Relaxed structures from a DFT study of an O vacancy near the interface of monoclinic ZrO2(001) on amorphous SiO2

They can include metastable forms and reference structures, such as a clean host or a free molecule. Learned potentials proposed many of the starting structures, and made any amorphous part.

A periodic cell (O177Si39Zr50, charge +1, net moment 1 μB), relaxed in r2SCAN:
266
Lattice="11.5549 0 0 0.1303 11.6515 0 0 0 26.6745" pbc="T T T"
O 0.549 4.111 0.036
O 3.474 11.405 0.048
O 10.594 1.846 0.083
O 2.901 8.7 0.074
O 8.019 8.915 0.092
O 1.186 6.792 0.194
O 6.192 4.181 0.284
O 2.792 2.284 0.475
O 0.598 9.376 0.477
O 7.507 0.268 0.598
O 9.756 5.337 0.552
Zr 5.737 11.482 0.634
O 5.484 7.052 0.766
Zr 3.551 6.817 0.966
Zr 10.082 9.082 0.964
Zr 0.797 2.252 1.22
Zr 7.811 4.53 1.205
Zr 9.191 0.796 1.38
Zr 4.756 3.204 1.364
Zr 2.428 10.179 1.529
Zr 0.141 5.628 1.578
Zr 6.868 8.049 1.65
O 1.198 0.316 1.77
O 8.374 2.722 1.799
O 3.642 4.915 1.751
O 5.904 9.809 1.875
O 10.742 7.425 2.016
O 5.502 1.465 2.357
O 10.194 10.788 2.396
O 0.907 3.812 2.545
O 7.8 6.216 2.453
O 3.308 8.442 2.568
O 10.898 1.76 2.746
O 8.685 8.737 2.713
O 6.339 4.051 2.82
O 1.73 6.327 2.81
O 3.886 11.055 2.776
O 3.535 2.863 3.219
O 10.41 5.169 3.248
O 8.181 0.569 3.277
O 1.241 9.818 3.264
O 5.928 7.649 3.497
Zr 0.208 0.006 3.661
Zr 7.19 2.321 3.69
Zr 2.643 4.651 3.707
Zr 9.566 7.037 3.714
Zr 4.872 9.433 3.752
Zr 3.995 1.065 4.016
Zr 1.779 8.011 4.123
Zr 8.727 10.398 4.083
Zr 10.929 3.39 4.154
Zr 6.365 5.74 4.16
O 1.941 0.788 4.423
O 8.918 3.052 4.533
O 4.355 5.429 4.486
O 6.704 10.12 4.474
O 11.313 7.618 4.586
O 5.888 1.337 5.048
O 1.293 3.673 5.115
O 8.265 5.987 5.129
O 10.61 10.646 5.054
O 3.653 8.326 5.17
O 11.233 1.485 5.366
O 6.649 3.816 5.408
O 2.076 6.123 5.426
O 9.013 8.462 5.377
O 4.406 10.816 5.37
O 3.601 2.093 5.907
O 1.359 9.068 5.94
O 8.333 11.426 5.944
O 10.561 4.434 5.989
O 5.986 6.663 6.069
Zr 1.594 1.761 6.308
Zr 6.322 11.061 6.322
Zr 8.529 4.101 6.375
Zr 3.946 6.42 6.393
Zr 10.918 8.714 6.35
Zr 9.956 0.449 6.718
Zr 5.341 2.772 6.722
Zr 0.772 5.105 6.785
Zr 7.737 7.421 6.793
Zr 3.115 9.75 6.758
O 6.762 9.213 7.134
O 2.141 11.559 7.074
O 9.046 2.29 7.202
O 4.397 4.582 7.168
O 11.402 6.917 7.249
O 6.24 1.078 7.699
O 1.634 3.4 7.741
O 10.937 10.402 7.664
O 8.609 5.718 7.803
O 4.004 8.043 7.786
O 0.083 1.331 8.008
O 7.045 3.656 8.043
O 9.422 8.285 8.032
O 4.809 10.62 7.975
O 2.452 5.973 8.058
O 8.865 0.125 8.568
O 4.258 2.448 8.557
O 2.003 9.414 8.567
O 11.215 4.751 8.694
O 6.679 7.101 8.73
Zr 1.08 11.232 8.921
Zr 7.949 1.921 8.966
Zr 3.33 4.248 8.989
Zr 10.304 6.583 9.044
Zr 5.676 8.899 8.991
Zr 4.72 0.619 9.327
Zr 0.13 2.923 9.423
Zr 9.435 9.955 9.352
Zr 7.084 5.255 9.471
Zr 2.486 7.632 9.462
O 2.707 0.27 9.716
O 7.441 9.605 9.778
O 5.077 4.904 9.914
O 9.7 2.504 9.987
O 0.472 7.208 9.957
O 11.313 10.228 10.235
O 6.617 0.862 10.317
O 1.999 3.239 10.349
O 4.391 7.87 10.428
O 8.996 5.497 10.478
O 0.45 1.017 10.617
O 7.384 3.339 10.617
O 2.745 5.776 10.646
O 5.176 10.329 10.583
O 9.71 8.028 10.695
O 4.328 1.665 11.13
O 2.063 8.818 11.249
O 9.01 11.04 11.2
O 11.335 3.913 11.505
O 6.705 6.132 11.525
Zr 2.319 1.184 11.612
Zr 9.281 3.682 11.712
Zr 4.63 5.874 11.741
Zr 7.09 10.543 11.659
Zr 11.644 8.329 11.77
Zr 10.677 0 11.888
Zr 6.151 2.239 11.87
Zr 1.67 4.645 11.976
Zr 8.447 7.106 12.043
Zr 3.871 9.468 11.962
O 7.512 8.76 12.419
O 3.024 11.167 12.362
O 5.031 3.831 12.716
O 11.077 9.933 12.74
O 1.236 6.747 12.789
O 9.689 1.657 12.923
O 2.509 2.869 12.944
O 7.226 0.691 12.956
O 7.689 3.104 13.139
O 3.862 7.685 13.075
O 0.695 0.61 13.224
O 9.309 5.126 13.188
O 10.339 7.324 13.233
O 5.494 10.546 13.163
O 3.136 5.372 13.43
O 4.721 1.512 13.69
Si 8.277 1.708 13.734
Si 3.966 3.021 13.663
Si 2.585 6.879 13.711
Si 9.868 6.157 14.29
Si 5.161 11.635 14.318
O 1.549 9.835 14.353
Si 0.828 11.329 14.533
O 8.496 6.863 14.855
O 3.93 11.014 15.124
O 10.862 11.093 15.113
O 3.802 3.426 15.178
O 2.216 7.43 15.191
O 8.186 1.67 15.357
O 6.125 0.213 15.473
O 10.673 5.542 15.566
Si 1.58 8.848 15.66
O 1.529 0.344 15.778
O 9.042 9.253 15.922
O 11.591 8.751 16.137
Si 8.49 7.756 16.217
Si 10.477 9.95 16.199
Si 6.869 1.367 16.312
Si 2.929 11.161 16.369
O 5.964 2.715 16.504
Si 4.564 3.555 16.585
O 6.994 7.766 16.736
O 4.735 5.145 16.824
O 2.461 9.644 16.774
Si 10.611 5.893 17.2
O 9.431 7.001 17.307
O 3.482 0.301 17.585
O 0.49 6.506 17.583
O 10.483 10.646 17.635
O 3.52 2.961 17.657
O 7.213 0.771 17.775
O 4.697 7.724 17.754
O 6.417 9.962 17.938
Si 4.362 6.149 18.045
Si 6.175 8.376 17.983
O 10.338 4.71 18.306
Si 3.118 1.625 18.46
O 2.834 6.009 18.485
O 1.546 1.562 18.801
Si 7.113 11.161 18.793
Si 1.371 6.457 18.943
Si 10.197 10.783 19.213
O 5.301 5.644 19.251
O 6.714 7.856 19.425
O 8.579 10.8 19.413
O 1.393 7.899 19.639
O 10.797 0.476 19.723
O 4.045 1.648 19.762
Si 10.939 4.454 19.839
O 0.708 5.38 19.945
Si 0.471 1.485 20.018
O 10.89 9.539 19.988
O 6.041 11.421 19.971
O 11.345 2.932 20.123
Si 6.297 6.491 20.187
O 7.58 5.577 20.45
O 1.878 10.282 20.532
Si 0.788 9.07 20.55
Si 4.909 0.748 20.777
O 9.931 4.842 21.043
O 1.292 1.037 21.361
O 5.931 1.72 21.552
O 5.514 6.822 21.57
Si 8.467 5.026 21.678
Si 2.293 11.343 21.706
O 3.907 11.622 21.675
O 5.301 4.207 22.033
O 0.609 8.588 22.089
O 7.828 3.606 22.209
Si 6.322 3.01 22.422
Si 5.1 5.694 22.652
O 8.428 6.166 22.852
O 1.8 10.677 23.121
O 3.602 5.824 23.174
Si 0.799 9.412 23.47
O 6.091 2.494 23.949
O 6.079 5.83 23.936
O 10.922 9.907 24.009
Si 7.47 6.603 24.104
O 7.205 8.179 24.32
O 10.209 0.695 24.374
O 1.704 4.728 24.401
O 11.346 2.988 24.453
O 8.397 10.441 24.513
O 3.554 1.429 24.614
Si 3.227 5.182 24.621
O 1.359 8.438 24.631
O 10.767 5.499 24.811
Si 9.915 10.843 24.838
Si 4.826 2.433 24.935
O 4.144 3.889 24.994
Si 0.329 4.374 25.104
Si 11.191 1.607 25.236
Si 7.377 9.461 25.317
O 8.196 6.041 25.454
O 1.133 1.043 25.679
O 6.042 10.261 25.727
O 3.47 6.228 25.775
Si 9.77 6.234 25.848
Si 2.764 1.079 25.994
O 10.213 7.751 26.051
Si 1.4 8.274 26.232
O 5.257 1.831 26.396
O 10.057 10.847 26.459

A periodic cell (O177Si39Zr50, charge -1, net moment 1 μB), relaxed in r2SCAN:
266
Lattice="11.5549 0 0 0.1303 11.6515 0 0 0 26.6745" pbc="T T T"
O 10.621 1.841 0.112
O 0.567 4.118 0.061
O 2.905 8.71 0.087
O 8.027 8.89 0.095
O 3.5 11.418 0.062
O 1.191 6.803 0.206
O 6.242 4.198 0.316
O 2.812 2.298 0.491
O 9.752 5.353 0.528
O 0.603 9.385 0.497
O 7.521 0.262 0.616
Zr 5.751 11.481 0.674
O 5.475 7.07 0.78
Zr 3.545 6.82 1.004
Zr 10.089 9.078 0.992
Zr 0.818 2.25 1.258
Zr 7.852 4.519 1.256
Zr 9.206 0.787 1.414
Zr 4.791 3.212 1.4
Zr 0.147 5.63 1.604
Zr 2.442 10.181 1.557
Zr 6.872 8.038 1.677
O 1.222 0.321 1.79
O 8.402 2.706 1.824
O 3.671 4.917 1.769
O 5.927 9.809 1.895
O 10.749 7.422 2.03
O 5.513 1.454 2.368
O 10.21 10.777 2.414
O 7.808 6.212 2.478
O 0.917 3.812 2.569
O 3.319 8.438 2.582
O 8.695 8.728 2.732
O 10.916 1.751 2.77
O 6.358 4.033 2.849
O 1.746 6.319 2.817
O 3.905 11.05 2.789
O 3.55 2.862 3.233
O 10.404 5.158 3.241
O 8.194 0.559 3.294
O 1.253 9.815 3.273
O 5.931 7.64 3.512
Zr 0.223 0.005 3.701
Zr 7.21 2.312 3.738
Zr 2.651 4.646 3.747
Zr 9.574 7.033 3.752
Zr 4.886 9.431 3.785
Zr 4.006 1.064 4.051
Zr 8.741 10.389 4.121
Zr 10.941 3.387 4.196
Zr 6.373 5.733 4.203
Zr 1.792 8.007 4.157
O 1.956 0.778 4.444
O 4.366 5.411 4.51
O 6.717 10.107 4.489
O 8.931 3.051 4.551
O 11.328 7.593 4.605
O 5.899 1.337 5.061
O 1.307 3.673 5.136
O 10.626 10.65 5.074
O 8.279 5.986 5.151
O 3.668 8.325 5.186
O 11.251 1.485 5.386
O 6.666 3.816 5.435
O 2.091 6.126 5.448
O 9.036 8.457 5.401
O 4.424 10.817 5.383
O 3.612 2.092 5.924
O 1.365 9.074 5.933
O 8.343 11.418 5.95
O 10.57 4.441 5.998
O 5.995 6.655 6.083
Zr 1.602 1.754 6.355
Zr 8.537 4.093 6.428
Zr 3.953 6.403 6.442
Zr 10.936 8.691 6.399
Zr 6.333 11.05 6.357
Zr 9.972 0.428 6.764
Zr 5.348 2.778 6.77
Zr 0.771 5.111 6.844
Zr 7.75 7.407 6.84
Zr 3.124 9.736 6.793
O 6.775 9.204 7.142
O 2.176 11.554 7.096
O 9.053 2.27 7.195
O 4.41 4.58 7.202
O 11.426 6.929 7.299
O 6.236 1.063 7.704
O 10.951 10.369 7.69
O 1.642 3.393 7.76
O 8.624 5.712 7.832
O 4.017 8.028 7.809
O 0.105 1.293 8.018
O 4.818 10.603 7.991
O 7.068 3.648 8.066
O 2.462 5.959 8.091
O 9.421 8.262 8.066
O 1.987 9.38 8.538
O 8.862 0.087 8.561
O 4.269 2.446 8.579
O 11.218 4.752 8.694
O 6.682 7.094 8.735
Zr 7.965 1.9 8.99
Zr 5.694 8.893 9.025
Zr 1.101 11.211 8.961
Zr 3.328 4.25 9.072
Zr 10.297 6.585 9.15
Zr 4.723 0.615 9.355
Zr 9.441 9.914 9.409
Zr 0.158 2.931 9.462
Zr 7.118 5.27 9.548
Zr 2.512 7.622 9.525
O 2.72 0.244 9.747
O 7.441 9.621 9.779
O 9.705 2.435 9.951
O 5.102 4.887 9.954
O 0.516 7.149 10.019
O 6.618 0.869 10.325
O 11.323 10.227 10.27
O 2.045 3.196 10.369
O 9.026 5.453 10.5
O 4.432 7.87 10.452
O 0.462 0.997 10.633
O 7.388 3.323 10.624
O 5.186 10.346 10.596
O 2.806 5.771 10.698
O 9.745 8.026 10.745
O 4.33 1.665 11.142
O 2.1 8.942 11.169
O 9.017 11.07 11.2
O 11.338 3.816 11.385
Zr 2.304 1.252 11.635
O 6.735 6.131 11.566
Zr 9.282 3.642 11.703
Zr 7.109 10.537 11.694
Zr 4.669 5.925 11.761
Zr 11.641 8.356 11.784
Zr 10.676 0.005 11.914
Zr 6.147 2.244 11.88
Zr 3.861 9.552 11.965
Zr 1.525 4.755 12.13
Zr 8.478 7.042 12.423
O 7.588 8.81 12.41
O 3.041 11.254 12.425
O 5.007 3.858 12.672
O 1.462 7.028 12.75
O 11.05 9.948 12.794
O 9.671 1.654 12.939
O 7.224 0.696 12.982
O 2.494 2.92 12.983
O 4.016 7.813 13.115
O 7.647 3.109 13.161
O 9.506 4.94 13.178
O 10.54 7.125 13.153
O 5.497 10.592 13.184
O 0.668 0.652 13.26
O 3.247 5.488 13.457
O 4.732 1.569 13.705
Si 3.961 3.076 13.656
Si 2.739 7.002 13.737
Si 8.264 1.728 13.751
Si 10.947 5.552 13.783
Si 5.029 0.036 14.323
O 8.089 6.956 14.392
O 1.578 9.91 14.38
Si 0.817 11.38 14.571
O 3.849 3.492 15.176
O 2.343 7.52 15.229
O 3.932 11.084 15.15
O 10.872 11.105 15.18
O 8.195 1.689 15.379
O 10.816 5.356 15.45
O 6.113 0.261 15.496
O 9.09 9.106 15.584
Si 1.624 8.905 15.669
O 1.524 0.418 15.806
Si 8.371 7.647 15.799
O 11.64 8.746 16.116
Si 10.426 9.835 16.096
Si 6.877 1.402 16.327
Si 2.925 11.234 16.384
O 5.992 2.763 16.538
Si 4.603 3.619 16.579
O 6.972 7.856 16.571
O 4.782 5.206 16.829
O 2.457 9.726 16.811
O 9.249 6.795 16.885
Si 10.517 5.801 16.974
O 3.48 0.378 17.603
O 0.259 6.576 17.563
O 10.199 10.387 17.586
O 3.546 3.046 17.655
O 4.699 7.776 17.695
O 7.207 0.794 17.792
Si 6.214 8.371 17.873
Si 4.272 6.229 17.983
O 6.44 9.963 17.95
O 10.249 4.649 18.152
O 2.7 6.119 18.249
Si 3.11 1.718 18.443
O 1.53 1.682 18.744
Si 1.237 6.441 18.826
Si 7.083 11.182 18.8
Si 10.114 10.711 19.15
O 5.054 5.728 19.305
O 6.729 7.774 19.308
O 10.821 0.404 19.468
O 8.524 10.851 19.494
Si 10.845 4.404 19.671
O 1.275 7.812 19.666
O 3.993 1.734 19.779
O 0.673 5.253 19.774
Si 0.4 1.472 19.888
O 5.966 11.463 19.939
O 11.173 2.867 20.029
O 10.82 9.525 20.008
Si 6.208 6.484 20.13
O 7.434 5.477 20.358
Si 0.713 9.021 20.549
O 1.829 10.212 20.503
Si 4.841 0.782 20.757
O 9.852 4.862 20.877
O 1.184 0.99 21.249
O 5.862 1.724 21.576
Si 8.406 5.014 21.56
O 5.534 6.855 21.566
Si 2.213 11.325 21.636
O 3.821 11.635 21.617
O 5.291 4.229 22.052
O 0.557 8.572 22.104
O 7.813 3.594 22.157
Si 6.305 3.017 22.419
Si 5.112 5.729 22.652
O 8.39 6.185 22.712
O 1.738 10.692 23.074
O 3.62 5.857 23.198
Si 0.767 9.416 23.469
O 6.104 5.871 23.923
O 6.118 2.507 23.954
Si 7.51 6.635 24.023
O 10.893 9.906 24.018
O 7.25 8.208 24.28
O 10.23 0.701 24.402
O 1.754 4.683 24.421
O 11.357 2.996 24.485
O 8.39 10.476 24.545
O 3.583 1.456 24.636
Si 3.261 5.193 24.643
O 1.359 8.475 24.642
O 10.843 5.528 24.816
Si 9.913 10.855 24.866
Si 4.863 2.451 24.959
O 4.205 3.918 25.005
Si 0.368 4.375 25.128
Si 11.214 1.611 25.267
O 8.272 6.057 25.334
Si 7.384 9.461 25.331
O 1.161 1.046 25.685
O 3.47 6.239 25.798
Si 9.808 6.253 25.826
O 6.046 10.249 25.751
Si 2.79 1.095 26.015
O 10.245 7.769 26.054
Si 1.403 8.287 26.247
O 5.292 1.851 26.416
O 10.065 10.847 26.483

A periodic cell (O177Si39Zr50, charge -2), relaxed in r2SCAN:
266
Lattice="11.5549 0 0 0.1303 11.6515 0 0 0 26.6745" pbc="T T T"
O 10.615 1.848 0.109
O 0.563 4.129 0.066
O 2.895 8.714 0.088
O 8.016 8.89 0.09
O 3.494 11.421 0.058
O 1.182 6.805 0.202
O 6.237 4.207 0.314
O 2.798 2.303 0.476
O 9.74 5.358 0.524
O 0.59 9.389 0.5
O 7.514 0.266 0.615
Zr 5.746 11.489 0.685
O 5.458 7.076 0.783
Zr 3.529 6.826 1.017
Zr 10.077 9.082 1
Zr 0.812 2.257 1.269
Zr 7.844 4.522 1.263
Zr 9.204 0.793 1.421
Zr 4.789 3.218 1.407
Zr 0.138 5.632 1.615
Zr 2.434 10.188 1.564
Zr 6.859 8.04 1.683
O 1.216 0.328 1.791
O 8.392 2.711 1.821
O 3.663 4.917 1.763
O 5.919 9.814 1.892
O 10.733 7.423 2.022
O 5.509 1.455 2.365
O 10.205 10.777 2.412
O 7.799 6.216 2.479
O 0.913 3.817 2.582
O 3.314 8.445 2.581
O 8.682 8.734 2.727
O 10.884 1.755 2.764
O 6.349 4.034 2.848
O 1.747 6.33 2.806
O 3.898 11.061 2.784
O 3.549 2.867 3.233
O 10.398 5.161 3.243
O 8.187 0.563 3.293
O 1.249 9.824 3.275
O 5.919 7.646 3.508
Zr 0.219 0.015 3.7
Zr 7.207 2.316 3.742
Zr 2.642 4.653 3.749
Zr 9.563 7.04 3.756
Zr 4.879 9.441 3.788
Zr 4.001 1.068 4.058
Zr 8.741 10.392 4.129
Zr 10.938 3.387 4.203
Zr 6.37 5.74 4.211
Zr 1.796 8.015 4.165
O 1.956 0.782 4.449
O 4.361 5.412 4.506
O 6.713 10.116 4.487
O 8.927 3.049 4.552
O 11.318 7.61 4.592
O 5.899 1.343 5.063
O 1.308 3.671 5.144
O 10.634 10.649 5.08
O 8.285 5.974 5.155
O 3.684 8.314 5.194
O 11.252 1.492 5.387
O 6.663 3.819 5.434
O 2.08 6.128 5.438
O 9.02 8.468 5.388
O 4.421 10.831 5.381
O 3.611 2.091 5.93
O 1.365 9.056 5.943
O 10.566 4.437 5.998
O 8.345 11.419 5.953
O 5.991 6.651 6.08
Zr 1.602 1.758 6.361
Zr 8.534 4.098 6.431
Zr 3.946 6.405 6.439
Zr 10.925 8.695 6.391
Zr 6.329 11.054 6.357
Zr 9.974 0.432 6.767
Zr 5.347 2.787 6.776
Zr 0.768 5.114 6.849
Zr 7.742 7.412 6.841
Zr 3.125 9.737 6.789
O 6.778 9.212 7.145
O 2.174 11.555 7.096
O 9.053 2.27 7.195
O 4.4 4.577 7.196
O 11.412 6.924 7.284
O 6.237 1.065 7.711
O 10.955 10.371 7.694
O 1.641 3.392 7.773
O 8.62 5.713 7.841
O 4.017 8.029 7.815
O 0.105 1.295 8.02
O 4.815 10.607 7.991
O 7.064 3.649 8.06
O 2.454 5.961 8.082
O 9.418 8.269 8.061
O 1.996 9.388 8.541
O 8.868 0.091 8.568
O 4.271 2.449 8.59
O 11.211 4.756 8.689
O 6.687 7.107 8.726
Zr 7.963 1.903 8.988
Zr 5.698 8.892 9.021
Zr 1.102 11.208 8.958
Zr 3.322 4.252 9.077
Zr 10.297 6.59 9.142
Zr 4.733 0.614 9.357
Zr 9.445 9.913 9.407
Zr 0.165 2.937 9.465
Zr 2.524 7.622 9.517
Zr 7.135 5.274 9.551
O 2.723 0.245 9.749
O 7.446 9.626 9.782
O 5.098 4.965 9.915
O 9.703 2.454 9.952
O 0.508 7.191 9.992
O 6.63 0.854 10.333
O 11.329 10.22 10.274
O 2.048 3.172 10.394
O 9.058 5.46 10.53
O 4.445 7.872 10.465
O 0.457 0.992 10.635
O 7.362 3.331 10.616
O 5.191 10.348 10.6
O 2.749 5.783 10.688
O 9.741 8.037 10.751
O 4.339 1.657 11.151
O 2.109 8.943 11.175
O 9.024 11.063 11.207
O 11.348 3.836 11.383
Zr 2.31 1.237 11.627
O 6.751 6.113 11.571
Zr 9.277 3.651 11.694
Zr 4.667 5.908 11.726
Zr 7.116 10.528 11.692
Zr 0.093 8.354 11.77
Zr 6.161 2.231 11.881
Zr 10.812 11.648 11.914
Zr 3.87 9.539 11.964
Zr 1.556 4.723 12.114
Zr 8.486 7.031 12.399
O 7.591 8.799 12.409
O 3.059 11.246 12.436
O 5.035 3.851 12.685
O 1.458 7.025 12.742
O 11.067 9.944 12.803
O 7.234 0.684 12.995
O 9.687 1.638 12.951
O 2.51 2.915 12.98
O 10.549 7.102 13.138
O 4.017 7.806 13.127
O 7.659 3.101 13.165
O 9.529 4.907 13.206
O 5.51 10.577 13.193
O 0.681 0.648 13.263
O 3.229 5.471 13.443
Si 3.978 3.067 13.65
O 4.737 1.557 13.717
Si 8.277 1.72 13.75
Si 2.736 6.991 13.723
Si 10.965 5.54 13.776
Si 5.037 0.023 14.323
O 8.1 6.949 14.387
O 1.589 9.899 14.382
Si 0.826 11.368 14.565
O 3.855 3.486 15.171
O 2.339 7.5 15.224
O 3.946 11.063 15.159
O 10.883 11.098 15.185
O 8.2 1.685 15.383
O 6.116 0.252 15.504
O 10.858 5.359 15.455
O 9.092 9.104 15.594
Si 1.628 8.887 15.663
O 1.533 0.403 15.806
Si 8.378 7.637 15.788
O 11.642 8.734 16.111
Si 10.434 9.827 16.094
Si 6.883 1.396 16.324
Si 2.93 11.213 16.382
O 5.994 2.755 16.545
Si 4.603 3.608 16.573
O 6.982 7.844 16.574
O 4.778 5.195 16.83
O 2.459 9.706 16.811
O 9.258 6.786 16.878
Si 10.532 5.802 16.97
O 3.479 0.356 17.609
O 3.541 3.03 17.645
O 0.26 6.587 17.58
O 10.217 10.381 17.588
O 4.704 7.768 17.691
O 7.213 0.79 17.794
Si 6.219 8.363 17.869
O 6.441 9.957 17.949
Si 4.274 6.222 17.98
O 10.262 4.648 18.151
O 2.703 6.114 18.259
Si 3.11 1.703 18.436
O 1.531 1.671 18.743
Si 1.242 6.444 18.837
Si 7.087 11.176 18.797
Si 10.121 10.706 19.148
O 5.059 5.721 19.301
O 6.728 7.772 19.308
O 10.819 0.403 19.476
O 8.529 10.84 19.489
Si 10.849 4.405 19.672
O 1.289 7.814 19.678
O 3.997 1.728 19.77
O 0.675 5.257 19.786
Si 0.403 1.469 19.89
O 5.973 11.458 19.94
O 11.182 2.868 20.028
O 10.827 9.522 20.01
Si 6.207 6.481 20.129
O 7.435 5.476 20.356
O 1.834 10.217 20.504
Si 0.721 9.023 20.556
Si 4.848 0.783 20.753
O 9.848 4.857 20.876
O 1.189 0.992 21.25
O 5.868 1.73 21.565
Si 8.404 5.018 21.562
O 5.527 6.854 21.561
Si 2.219 11.328 21.64
O 3.827 11.638 21.615
O 5.284 4.232 22.047
O 0.561 8.578 22.109
O 7.807 3.601 22.162
Si 6.298 3.022 22.421
Si 5.106 5.731 22.653
O 8.387 6.196 22.704
O 1.745 10.694 23.075
O 3.616 5.867 23.197
Si 0.765 9.425 23.477
O 6.106 2.505 23.949
O 6.107 5.871 23.914
Si 7.508 6.645 24.02
O 10.889 9.925 24.007
O 7.238 8.216 24.273
O 10.217 0.712 24.402
O 1.746 4.699 24.419
O 11.366 2.997 24.488
O 8.386 10.475 24.538
O 3.575 1.459 24.633
Si 3.254 5.204 24.647
O 1.352 8.483 24.647
O 10.834 5.527 24.814
Si 9.906 10.864 24.867
Si 4.852 2.455 24.961
O 4.198 3.924 24.987
Si 0.365 4.381 25.136
Si 11.211 1.612 25.271
O 8.271 6.065 25.323
Si 7.375 9.468 25.333
O 1.153 1.022 25.664
O 6.039 10.258 25.744
O 3.468 6.247 25.8
Si 9.805 6.26 25.827
Si 2.777 1.092 26.012
O 10.239 7.777 26.044
Si 1.393 8.292 26.256
O 5.286 1.861 26.415
O 10.059 10.85 26.479
